Relaxed crystal structures

LiCuSe (F-43m), relaxed in r2SCAN:
{"group": "F-43m", "cell": {"a": 5.804}, "sites": [["Se", "4a", 0, 0, 0], ["Cu", "4c", 0.25, 0.25, 0.25], ["Li", "4d", 0.75, 0.75, 0.75]]}

Li2CuBi (F-43m), relaxed in r2SCAN:
{"group": "F-43m", "cell": {"a": 6.481}, "sites": [["Bi", "4a", 0, 0, 0], ["Cu", "4c", 0.25, 0.25, 0.25], ["Li", "4d", 0.75, 0.75, 0.75], ["Li", "4b", 0.5, 0.5, 0.5]]}

Li5CuBi2 (P-4m2), relaxed in r2SCAN:
{"group": "P-4m2", "cell": {"a": 4.63, "c": 6.7}, "sites": [["Cu", "1a", 0, 0, 0], ["Li", "1b", 0.5, 0.5, 0], ["Li", "1c", 0.5, 0.5, 0.5], ["Li", "1d", 0, 0, 0.5], ["Bi", "2g", 0, 0.5, 0.2462], ["Li", "2g", 0, 0.5, 0.7815]]}

LiCuTe (F-43m), relaxed in r2SCAN:
{"group": "F-43m", "cell": {"a": 6.215}, "sites": [["Te", "4a", 0, 0, 0], ["Cu", "4c", 0.25, 0.25, 0.25], ["Li", "4d", 0.75, 0.75, 0.75]]}

LiCuTe (F-43m), relaxed in r2SCAN:
{"group": "F-43m", "cell": {"a": 6.093}, "sites": [["Te", "4a", 0, 0, 0], ["Cu", "4c", 0.25, 0.25, 0.25], ["Li", "4b", 0.5, 0.5, 0.5]]}

LiCuPo (F-43m), relaxed in r2SCAN:
{"group": "F-43m", "cell": {"a": 6.296}, "sites": [["Po", "4a", 0, 0, 0], ["Cu", "4c", 0.25, 0.25, 0.25], ["Li", "4b", 0.5, 0.5, 0.5]]}

CsCuZnTe2 (I-4m2), relaxed in r2SCAN:
{"group": "I-4m2", "cell": {"a": 4.351, "c": 15.883}, "sites": [["Cs", "2a", 0, 0, 0], ["Cu", "2c", 0, 0.5, 0.25], ["Zn", "2d", 0, 0.5, 0.75], ["Te", "4e", 0, 0, 0.3497]]}

LiMgCuSn (F-43m), relaxed in r2SCAN:
{"group": "F-43m", "cell": {"a": 6.515}, "sites": [["Sn", "4a", 0, 0, 0], ["Cu", "4c", 0.25, 0.25, 0.25], ["Mg", "4d", 0.75, 0.75, 0.75], ["Li", "4b", 0.5, 0.5, 0.5]]}

Li2CuAs (P63/mmc), relaxed in r2SCAN:
{"group": "P6_3/mmc", "cell": {"a": 4.153, "c": 7.927}, "sites": [["Li", "4f", "1/3", "2/3", 0.5861], ["Cu", "2b", 0, 0, 0.25], ["As", "2c", "1/3", "2/3", 0.25]]}

Li2CuSb (P63/mmc), relaxed in r2SCAN:
{"group": "P6_3/mmc", "cell": {"a": 4.437, "c": 8.472}, "sites": [["Li", "4f", "1/3", "2/3", 0.5892], ["Cu", "2b", 0, 0, 0.25], ["Sb", "2c", "1/3", "2/3", 0.25]]}

Li2CuSb (P4/nmm), relaxed in r2SCAN:
{"group": "P4/nmm", "origin": 2, "cell": {"a": 4.469, "c": 6.453}, "sites": [["Cu", "2a", 0.75, 0.25, 0], ["Li", "2b", 0.75, 0.25, 0.5], ["Sb", "2c", 0.25, 0.25, 0.2422], ["Li", "2c", 0.25, 0.25, 0.7842]]}
